Relaxed structures: P6/mmm TaB2(10-11) on Fm-3m ZrO2(110)

4 cells of TaB2(10-11) on 3 of ZrO2(110), with [1-210] along [1-1-2]; the film is strained by +3.5% and +0.9% in the plane and −0.4% along its normal. The learned potential PET-MAD placed the film on the substrate, for up to three pairs of terminations. DFT then relaxed up to 6 Å on each side of the interface, with the rest of the substrate held and the rest of the film rigid, and the same atoms of each slab alone.

The interface (48 B, 66 O, 24 Ta and 33 Zr atoms), relaxed in r2SCAN+rVV10:
171
Lattice="3.5926 5.0807 0 -7.1852 5.0807 0 0 0 44.8" pbc="T T F"
O -5.389 3.863 6.823
O -1.797 3.863 6.823
O 1.796 3.863 6.823
O -5.389 6.308 6.823
O -1.796 6.308 6.823
O 1.797 6.308 6.823
Zr -3.592 5.079 7.087
Zr 0.001 5.079 7.087
Zr -3.592 10.16 7.087
Zr -1.795 2.539 8.477
Zr -5.387 7.62 8.477
Zr -1.795 7.62 8.477
O 0.001 1.272 8.66
O -3.591 3.796 8.659
O 0.002 3.796 8.659
O -3.592 6.353 8.66
O 0.001 6.353 8.66
O -3.591 8.877 8.659
Zr 0 0 10.527
O -1.796 1.271 10.453
O -5.389 3.819 10.454
O -1.796 3.819 10.454
O 1.797 3.819 10.454
Zr -3.593 5.081 10.527
Zr 0 5.081 10.527
O -5.388 6.352 10.453
O -1.796 6.352 10.453
O 0 1.27 12.242
Zr -1.796 2.54 12.242
Zr 1.796 2.54 12.242
O -3.593 3.81 12.242
O 0 3.81 12.242
O -3.593 6.351 12.242
O 0 6.351 12.242
Zr -1.796 7.621 12.242
O -3.593 8.891 12.242
Zr 0 0 14.038
O -1.796 1.27 14.038
O -5.389 3.811 14.038
O -1.796 3.811 14.038
O 1.796 3.81 14.038
Zr -3.593 5.081 14.038
Zr 0 5.081 14.038
O -5.389 6.351 14.038
O -1.796 6.351 14.038
O 0 1.27 15.835
Zr -1.796 2.54 15.835
Zr 1.796 2.54 15.835
O -3.593 3.81 15.835
O 0 3.81 15.835
O -3.593 6.351 15.835
O 0 6.351 15.835
Zr -1.796 7.621 15.835
O -3.593 8.891 15.835
Zr 0 0 17.631
O -1.796 1.27 17.631
O -5.389 3.811 17.631
O -1.796 3.811 17.631
O 1.796 3.81 17.631
Zr -3.593 5.081 17.631
Zr 0 5.081 17.631
O -5.389 6.351 17.631
O -1.796 6.351 17.631
O 0 1.27 19.427
Zr -1.796 2.54 19.427
Zr 1.796 2.54 19.427
O -3.593 3.81 19.427
O 0 3.81 19.427
O -3.593 6.351 19.427
O 0 6.351 19.427
Zr -1.796 7.621 19.427
O -3.593 8.891 19.427
O -1.922 4.028 21.123
O -5.294 3.926 21.248
Zr -0.138 5.033 21.184
Zr -3.631 5.128 21.188
O -5.48 6.466 21.182
Zr -0.022 0.076 21.262
O -1.473 1.541 21.311
O 1.772 3.949 21.262
O -1.829 6.516 21.319
O 0.307 6.184 22.847
Zr 1.771 2.589 22.943
O -0.204 3.696 22.853
Zr -1.866 7.678 23.044
O -3.51 8.875 22.97
O -3.802 6.265 23.056
Zr -1.738 2.374 23.394
O -3.598 3.623 23.422
O 0.098 1.225 23.458
O -1.608 6.242 24.425
O 1.653 3.762 24.527
Zr 0.035 4.995 24.544
Zr -3.294 5.157 24.828
Zr -3.779 9.876 25.112
O -1.474 3.762 25.171
O 1.485 6.328 25.164
O -5.278 5.114 25.282
O -3.334 7.832 25.353
B -0.061 1.485 27.119
B 1.708 4.034 27.125
B -0.933 7.82 27.137
B -2.804 5.322 27.192
Ta -3.385 7.681 27.337
Ta -0.795 3.83 27.409
Ta -5.227 5.128 27.41
Ta 1.105 6.384 27.38
B 1.33 2.409 27.5
B -1.349 6.211 27.468
B -3.179 3.658 27.571
B 3.122 4.939 27.604
B -2.208 2.988 29.096
B -0.408 5.527 29.063
B -4.895 6.809 29.099
B -3.092 9.336 29.096
Ta -0.156 1.554 29.446
Ta 1.619 4.102 29.451
Ta -2.867 5.37 29.464
Ta -1.063 7.905 29.477
B -0.826 3.921 29.774
B -5.312 5.197 29.792
B 0.974 6.458 29.767
B -3.511 7.725 29.775
B 0.139 3.24 31.166
B -4.349 4.516 31.169
B 1.943 5.781 31.155
B -2.557 7.049 31.17
Ta -2.312 3.075 31.509
Ta -0.515 5.612 31.509
Ta -5.018 6.89 31.521
Ta -3.208 9.42 31.514
B -0.277 1.633 31.854
B 1.519 4.173 31.854
B -2.972 5.444 31.854
B -1.176 7.984 31.854
B 0.666 0.966 33.231
B 2.462 3.507 33.231
B -2.029 4.777 33.231
B -0.232 7.317 33.231
Ta -0.004 3.345 33.576
Ta -4.495 4.615 33.576
Ta 1.792 5.885 33.576
Ta -2.699 7.155 33.576
B -2.461 3.177 33.919
B -0.664 5.717 33.919
B -5.155 6.987 33.919
B -3.359 9.527 33.919
B -1.498 2.496 35.3
B 0.298 5.036 35.3
B -4.192 6.307 35.3
B -2.396 8.847 35.3
Ta 0.531 1.061 35.62
Ta 2.327 3.602 35.62
Ta -2.164 4.872 35.62
Ta -0.367 7.412 35.62
B -0.104 3.416 35.981
B -4.595 4.686 35.981
B 1.692 5.957 35.981
B -2.799 7.227 35.981
Ta -1.62 2.584 37.606
Ta 0.176 5.124 37.606
Ta -4.315 6.394 37.606
Ta -2.518 8.934 37.606
B 0.834 2.754 37.655
B -3.657 4.024 37.655
B 2.63 5.294 37.655
B -1.86 6.565 37.655
B 0.477 1.101 37.995
B 2.274 3.641 37.995
B -2.217 4.911 37.995
B -0.421 7.451 37.995

The strained slab of P6/mmm TaB2(10-11) alone (48 B and 24 Ta atoms), relaxed in r2SCAN+rVV10:
72
Lattice="3.5926 5.0807 0 -7.1852 5.0807 0 0 0 24" pbc="T T F"
B -0.162 1.587 6.544
B 1.634 4.128 6.544
B -2.857 5.398 6.544
B -1.06 7.938 6.544
B 1.264 2.484 6.877
B -3.227 3.754 6.877
B 3.061 5.024 6.876
B -1.43 6.295 6.877
Ta -0.785 3.934 6.952
Ta -5.276 5.204 6.952
Ta 1.011 6.474 6.952
Ta -3.48 7.744 6.952
B -2.298 3.098 8.565
B -0.502 5.638 8.565
B -4.992 6.908 8.565
B -3.196 9.449 8.565
Ta -0.242 1.644 8.934
Ta 1.554 4.184 8.934
Ta -2.936 5.454 8.934
Ta -1.14 7.995 8.934
B -0.898 4.013 9.24
B -5.389 5.283 9.24
B 0.899 6.553 9.24
B -3.592 7.824 9.24
B 0.073 3.327 10.623
B -4.418 4.597 10.623
B 1.869 5.867 10.623
B -2.622 7.137 10.623
Ta -2.375 3.152 10.977
Ta -0.579 5.693 10.977
Ta -5.069 6.963 10.977
Ta -3.273 9.503 10.977
B -0.348 1.719 11.312
B 1.448 4.26 11.312
B -3.043 5.53 11.312
B -1.246 8.07 11.312
B 0.595 1.052 12.69
B 2.391 3.593 12.69
B -2.1 4.863 12.69
B -0.303 7.403 12.69
Ta -0.075 3.431 13.035
Ta -4.566 4.701 13.035
Ta 1.721 5.971 13.035
Ta -2.77 7.241 13.035
B -2.531 3.263 13.378
B -0.735 5.803 13.378
B -5.226 7.073 13.378
B -3.43 9.614 13.378
B -1.569 2.582 14.759
B 0.228 5.122 14.759
B -4.263 6.393 14.759
B -2.467 8.933 14.759
Ta 0.46 1.147 15.079
Ta 2.256 3.688 15.079
Ta -2.235 4.958 15.079
Ta -0.438 7.498 15.079
B -0.175 3.502 15.44
B -4.666 4.773 15.44
B 1.621 6.043 15.44
B -2.87 7.313 15.44
Ta -1.691 2.67 17.064
B 0.763 2.84 17.114
B -3.728 4.11 17.114
Ta 0.105 5.21 17.064
B 2.56 5.381 17.114
Ta -4.386 6.48 17.064
B -1.931 6.651 17.114
Ta -2.589 9.021 17.064
B 0.407 1.187 17.453
B 2.203 3.727 17.453
B -2.288 4.997 17.453
B -0.492 7.538 17.453
